Relaxed structures from a DFT study of AlCl3 adsorbed on Ru(0001), with a full layer of H in fcc hollows

They can include metastable forms and reference structures, such as a clean host or a free molecule. Learned potentials proposed many of the starting structures, and made any amorphous part.

A slab (AlCl3H16Ru64), relaxed in r2SCAN+rVV10 with the first 32 atoms held:
84
Lattice="10.788 0 0 -5.394 9.3427 0 0 0 28" pbc="T T F"
Ru 0 1.557 5
Ru 2.697 1.557 5
Ru 5.394 1.557 5
Ru 8.091 1.557 5
Ru -1.349 3.893 5
Ru 1.349 3.893 5
Ru 4.045 3.893 5
Ru 6.743 3.893 5
Ru -2.697 6.229 5
Ru 0 6.229 5
Ru 2.697 6.229 5
Ru 5.394 6.229 5
Ru -4.045 8.564 5
Ru -1.349 8.564 5
Ru 1.349 8.564 5
Ru 4.045 8.564 5
Ru 1.349 0.779 7.126
Ru 4.045 0.779 7.126
Ru 6.743 0.779 7.126
Ru 9.44 0.779 7.126
Ru 0 3.114 7.126
Ru 2.697 3.114 7.126
Ru 5.394 3.114 7.126
Ru 8.091 3.114 7.126
Ru -1.349 5.45 7.126
Ru 1.349 5.45 7.126
Ru 4.045 5.45 7.126
Ru 6.743 5.45 7.126
Ru -2.697 7.786 7.126
Ru 0 7.786 7.126
Ru 2.697 7.786 7.126
Ru 5.394 7.786 7.126
Ru 0.007 1.554 9.226
Ru 2.698 1.555 9.231
Ru 5.396 1.552 9.232
Ru 8.1 1.56 9.23
Ru -1.345 3.889 9.225
Ru 1.353 3.891 9.226
Ru 4.051 3.888 9.233
Ru 6.751 3.888 9.245
Ru -2.691 6.227 9.233
Ru 0.006 6.219 9.229
Ru 2.697 6.226 9.248
Ru 5.399 6.226 9.213
Ru -4.04 8.566 9.246
Ru -1.342 8.563 9.232
Ru 1.353 8.563 9.235
Ru 4.047 8.561 9.234
Ru 1.364 0.764 11.334
Ru 4.048 0.776 11.338
Ru 6.754 0.778 11.337
Ru 9.435 0.759 11.327
Ru 2.724 3.11 11.325
Ru 5.402 3.109 11.34
Ru 8.085 3.105 11.333
Ru 4.055 5.448 11.333
Ru -1.35 5.465 11.326
Ru 1.36 5.46 11.334
Ru 6.744 5.451 11.334
Ru -2.687 7.783 11.339
Ru 0.009 7.776 11.336
Ru 2.703 7.783 11.345
Ru 5.398 7.778 11.334
Ru 0.008 3.11 11.422
H -2.711 4.715 12.344
H 2.759 4.661 12.348
H 5.371 9.296 12.348
H 8.1 0.007 12.382
H -1.235 2.315 12.384
H 4.045 2.326 12.38
H 6.728 2.324 12.376
H 1.322 2.439 12.383
H -0.077 4.577 12.386
H 5.412 4.664 12.374
H -4.039 7.011 12.373
H -1.334 6.995 12.381
H 1.359 7.029 12.377
H 4.048 6.995 12.377
H -2.668 9.323 12.376
H 0.009 9.337 12.364
Al 0.018 3.118 14.199
Cl 0.77 1.217 14.799
Cl 8.788 3.421 14.808
Cl 1.294 4.718 14.789

A slab (AlCl3H16Ru64), relaxed in r2SCAN+rVV10 with the first 32 atoms held:
84
Lattice="10.788 0 0 -5.394 9.3427 0 0 0 28" pbc="T T F"
Ru 0 1.557 5
Ru 2.697 1.557 5
Ru 5.394 1.557 5
Ru 8.091 1.557 5
Ru -1.349 3.893 5
Ru 1.349 3.893 5
Ru 4.045 3.893 5
Ru 6.743 3.893 5
Ru -2.697 6.229 5
Ru 0 6.229 5
Ru 2.697 6.229 5
Ru 5.394 6.229 5
Ru -4.045 8.564 5
Ru -1.349 8.564 5
Ru 1.349 8.564 5
Ru 4.045 8.564 5
Ru 1.349 0.779 7.126
Ru 4.045 0.779 7.126
Ru 6.743 0.779 7.126
Ru 9.44 0.779 7.126
Ru 0 3.114 7.126
Ru 2.697 3.114 7.126
Ru 5.394 3.114 7.126
Ru 8.091 3.114 7.126
Ru -1.349 5.45 7.126
Ru 1.349 5.45 7.126
Ru 4.045 5.45 7.126
Ru 6.743 5.45 7.126
Ru -2.697 7.786 7.126
Ru 0 7.786 7.126
Ru 2.697 7.786 7.126
Ru 5.394 7.786 7.126
Ru 0.005 1.552 9.235
Ru 2.698 1.554 9.242
Ru 5.399 1.556 9.226
Ru 8.099 1.553 9.243
Ru -1.345 3.891 9.229
Ru 1.355 3.891 9.229
Ru 4.051 3.89 9.228
Ru 6.747 3.889 9.226
Ru -2.691 6.224 9.229
Ru 0.005 6.226 9.233
Ru 2.702 6.224 9.228
Ru 5.398 6.229 9.242
Ru -4.042 8.563 9.235
Ru -1.341 8.562 9.229
Ru 1.352 8.562 9.23
Ru 4.052 8.562 9.234
Ru 1.353 0.774 11.347
Ru 4.061 0.772 11.335
Ru 6.741 0.773 11.336
Ru 9.448 0.774 11.342
Ru 0.007 3.115 11.333
Ru 2.706 3.119 11.336
Ru 5.402 3.11 11.335
Ru 8.096 3.118 11.336
Ru -1.343 5.445 11.338
Ru 1.359 5.444 11.338
Ru 4.046 5.441 11.336
Ru 6.756 5.439 11.334
Ru -2.684 7.779 11.332
Ru 0.007 7.784 11.338
Ru 2.7 7.779 11.333
Ru 5.401 7.785 11.347
H 4.05 2.328 12.368
H 6.756 2.329 12.371
H -1.341 2.366 12.354
H 1.358 2.363 12.353
H -2.686 4.666 12.382
H 0.01 4.667 12.372
H 2.707 4.666 12.383
H 5.403 4.671 12.368
H -4.008 6.982 12.35
H -1.339 7.001 12.373
H 1.357 7.001 12.372
H 4.029 6.987 12.354
H -2.657 9.323 12.352
H 0.01 9.336 12.382
H 2.672 9.321 12.351
H -5.371 9.327 12.478
Al -5.345 9.307 14.508
Cl 1.812 1.018 14.939
Cl 9.042 0.969 14.924
Cl 5.471 7.255 14.94

A slab (AlCl3H16Ru64), relaxed in r2SCAN+rVV10 with the first 32 atoms held:
84
Lattice="10.788 0 0 -5.394 9.3427 0 0 0 28" pbc="T T F"
Ru 0 1.557 5
Ru 2.697 1.557 5
Ru 5.394 1.557 5
Ru 8.091 1.557 5
Ru -1.349 3.893 5
Ru 1.349 3.893 5
Ru 4.045 3.893 5
Ru 6.743 3.893 5
Ru -2.697 6.229 5
Ru 0 6.229 5
Ru 2.697 6.229 5
Ru 5.394 6.229 5
Ru -4.045 8.564 5
Ru -1.349 8.564 5
Ru 1.349 8.564 5
Ru 4.045 8.564 5
Ru 1.349 0.779 7.126
Ru 4.045 0.779 7.126
Ru 6.743 0.779 7.126
Ru 9.44 0.779 7.126
Ru 0 3.114 7.126
Ru 2.697 3.114 7.126
Ru 5.394 3.114 7.126
Ru 8.091 3.114 7.126
Ru -1.349 5.45 7.126
Ru 1.349 5.45 7.126
Ru 4.045 5.45 7.126
Ru 6.743 5.45 7.126
Ru -2.697 7.786 7.126
Ru 0 7.786 7.126
Ru 2.697 7.786 7.126
Ru 5.394 7.786 7.126
Ru 0.005 1.555 9.236
Ru 2.701 1.554 9.234
Ru 5.398 1.557 9.244
Ru 8.097 1.554 9.234
Ru -1.343 3.889 9.234
Ru 1.353 3.89 9.233
Ru 4.052 3.891 9.225
Ru 6.746 3.891 9.226
Ru -2.695 6.225 9.244
Ru 0.005 6.226 9.224
Ru 2.704 6.225 9.245
Ru 5.399 6.224 9.225
Ru -4.041 8.562 9.233
Ru -1.343 8.562 9.225
Ru 1.353 8.561 9.224
Ru 4.05 8.562 9.233
Ru 1.359 0.773 11.342
Ru 4.047 0.77 11.338
Ru 6.756 0.77 11.338
Ru 9.445 0.773 11.342
Ru 0.008 3.112 11.342
Ru 2.698 3.108 11.329
Ru 5.401 3.111 11.341
Ru 8.104 3.107 11.33
Ru -1.334 5.443 11.338
Ru 1.349 5.443 11.339
Ru 4.053 5.446 11.336
Ru 6.749 5.445 11.341
Ru -2.689 7.789 11.338
Ru 0.007 7.782 11.332
Ru 2.703 7.789 11.339
Ru 5.401 7.788 11.329
H 0.011 0.003 12.374
H -1.331 2.325 12.374
H 1.352 2.325 12.374
H 4.074 2.306 12.352
H 6.729 2.3 12.353
H -2.673 4.702 12.353
H 0.009 4.663 12.386
H 2.695 4.697 12.354
H -4.005 6.998 12.352
H -1.338 7.002 12.368
H 1.356 7.003 12.368
H 4.023 6.997 12.354
H -2.691 9.339 12.386
H 0.01 9.336 12.368
H 2.709 9.339 12.386
H 5.413 4.661 12.478
Al 5.45 4.639 14.525
Cl 7.233 3.611 14.947
Cl 3.671 3.61 14.958
Cl 5.448 6.695 14.957

A slab (AlCl3H16Ru64), relaxed in rev-vdW-DF2 with the first 32 atoms held:
84
Lattice="10.8452 0 0 -5.4226 9.3922 0 0 0 28.1484" pbc="T T F"
Ru 0 1.565 5.027
Ru 2.711 1.565 5.027
Ru 5.423 1.565 5.027
Ru 8.134 1.565 5.027
Ru -1.356 3.914 5.027
Ru 1.356 3.914 5.027
Ru 4.066 3.914 5.027
Ru 6.779 3.914 5.027
Ru -2.711 6.262 5.027
Ru 0 6.262 5.027
Ru 2.711 6.262 5.027
Ru 5.423 6.262 5.027
Ru -4.066 8.609 5.027
Ru -1.356 8.609 5.027
Ru 1.356 8.609 5.027
Ru 4.066 8.609 5.027
Ru 1.356 0.783 7.164
Ru 4.066 0.783 7.164
Ru 6.779 0.783 7.164
Ru 9.49 0.783 7.164
Ru 0 3.131 7.164
Ru 2.711 3.131 7.164
Ru 5.423 3.131 7.164
Ru 8.134 3.131 7.164
Ru -1.356 5.479 7.164
Ru 1.356 5.479 7.164
Ru 4.066 5.479 7.164
Ru 6.779 5.479 7.164
Ru -2.711 7.827 7.164
Ru 0 7.827 7.164
Ru 2.711 7.827 7.164
Ru 5.423 7.827 7.164
Ru 0.006 1.563 9.275
Ru 2.713 1.563 9.279
Ru 5.426 1.561 9.28
Ru 8.143 1.568 9.278
Ru -1.351 3.91 9.275
Ru 1.36 3.911 9.276
Ru 4.072 3.909 9.281
Ru 6.786 3.909 9.291
Ru -2.706 6.26 9.281
Ru 0.006 6.253 9.278
Ru 2.712 6.259 9.293
Ru 5.427 6.259 9.264
Ru -4.061 8.611 9.292
Ru -1.35 8.608 9.28
Ru 1.36 8.608 9.283
Ru 4.069 8.606 9.282
Ru 1.37 0.769 11.392
Ru 4.07 0.78 11.397
Ru 6.788 0.782 11.396
Ru 9.486 0.765 11.386
Ru 2.735 3.127 11.385
Ru 5.429 3.126 11.398
Ru 8.127 3.123 11.392
Ru -1.357 5.492 11.385
Ru 1.367 5.488 11.393
Ru 4.076 5.476 11.392
Ru 6.78 5.479 11.393
Ru -2.702 7.824 11.398
Ru 0.008 7.818 11.395
Ru 2.716 7.825 11.402
Ru 5.426 7.82 11.393
Ru 0.007 3.127 11.476
H 8.143 0.005 12.449
H -1.261 2.33 12.449
H 4.068 2.34 12.448
H 6.767 2.338 12.444
H 1.335 2.434 12.448
H -2.723 4.734 12.416
H 2.765 4.687 12.42
H 5.438 4.69 12.441
H -4.061 7.046 12.44
H -1.344 7.034 12.448
H 4.071 7.034 12.444
H 1.365 7.061 12.446
H -2.686 9.376 12.445
H 0.008 9.387 12.434
H 5.403 9.352 12.42
H -0.064 4.619 12.451
Al 0.015 3.131 14.296
Cl 0.722 1.2 14.889
Cl -2.008 3.488 14.892
Cl 1.337 4.71 14.88

A slab (AlCl3H16Ru64), relaxed in vdW-DF2 with the first 32 atoms held:
84
Lattice="11.1785 0 0 -5.5893 9.6809 0 0 0 29.0136" pbc="T T F"
Ru 0 1.613 5.181
Ru 2.795 1.613 5.181
Ru 5.589 1.613 5.181
Ru 8.384 1.613 5.181
Ru -1.398 4.034 5.181
Ru 1.398 4.034 5.181
Ru 4.191 4.034 5.181
Ru 6.987 4.034 5.181
Ru -2.795 6.455 5.181
Ru 0 6.455 5.181
Ru 2.795 6.455 5.181
Ru 5.589 6.455 5.181
Ru -4.191 8.874 5.181
Ru -1.398 8.874 5.181
Ru 1.398 8.874 5.181
Ru 4.191 8.874 5.181
Ru 1.398 0.807 7.384
Ru 4.191 0.807 7.384
Ru 6.987 0.807 7.384
Ru 9.782 0.807 7.384
Ru 0 3.227 7.384
Ru 2.795 3.227 7.384
Ru 5.589 3.227 7.384
Ru 8.384 3.227 7.384
Ru -1.398 5.647 7.384
Ru 1.398 5.647 7.384
Ru 4.191 5.647 7.384
Ru 6.987 5.647 7.384
Ru -2.795 8.068 7.384
Ru 0 8.068 7.384
Ru 2.795 8.068 7.384
Ru 5.589 8.068 7.384
Ru 0.006 1.611 9.563
Ru 2.8 1.611 9.565
Ru 5.595 1.61 9.567
Ru 8.39 1.611 9.564
Ru -1.391 4.03 9.563
Ru 1.403 4.031 9.563
Ru 4.198 4.03 9.568
Ru 6.992 4.03 9.568
Ru -2.789 6.452 9.568
Ru 0.005 6.45 9.564
Ru 2.8 6.452 9.568
Ru 5.595 6.451 9.56
Ru -4.186 8.871 9.568
Ru -1.392 8.872 9.567
Ru 1.403 8.871 9.568
Ru 4.197 8.871 9.568
Ru 1.407 0.801 11.743
Ru 4.196 0.805 11.748
Ru 6.995 0.805 11.748
Ru 9.784 0.801 11.742
Ru 2.805 3.222 11.743
Ru 5.596 3.223 11.75
Ru 8.386 3.221 11.742
Ru -1.391 5.648 11.742
Ru 1.404 5.648 11.742
Ru 4.2 5.644 11.747
Ru 6.99 5.645 11.747
Ru -2.787 8.064 11.75
Ru 0.006 8.061 11.748
Ru 5.596 8.062 11.747
Ru 0.006 3.223 11.757
Ru 2.801 8.064 11.75
H -1.368 2.43 12.769
H 1.384 2.429 12.768
H 4.198 2.417 12.772
H 6.993 2.417 12.773
H 0.003 4.811 12.769
H 2.81 4.842 12.756
H 5.595 4.836 12.771
H 8.381 4.843 12.754
H -4.185 7.258 12.771
H -1.391 7.257 12.773
H 1.404 7.258 12.772
H 4.197 7.258 12.771
H -2.789 9.677 12.772
H 0.006 9.677 12.766
H 2.801 9.677 12.772
H 5.595 9.667 12.756
Al -0.036 3.23 15.706
Cl 0.022 1.133 15.805
Cl -1.881 4.231 15.802
Cl 1.751 4.33 15.805
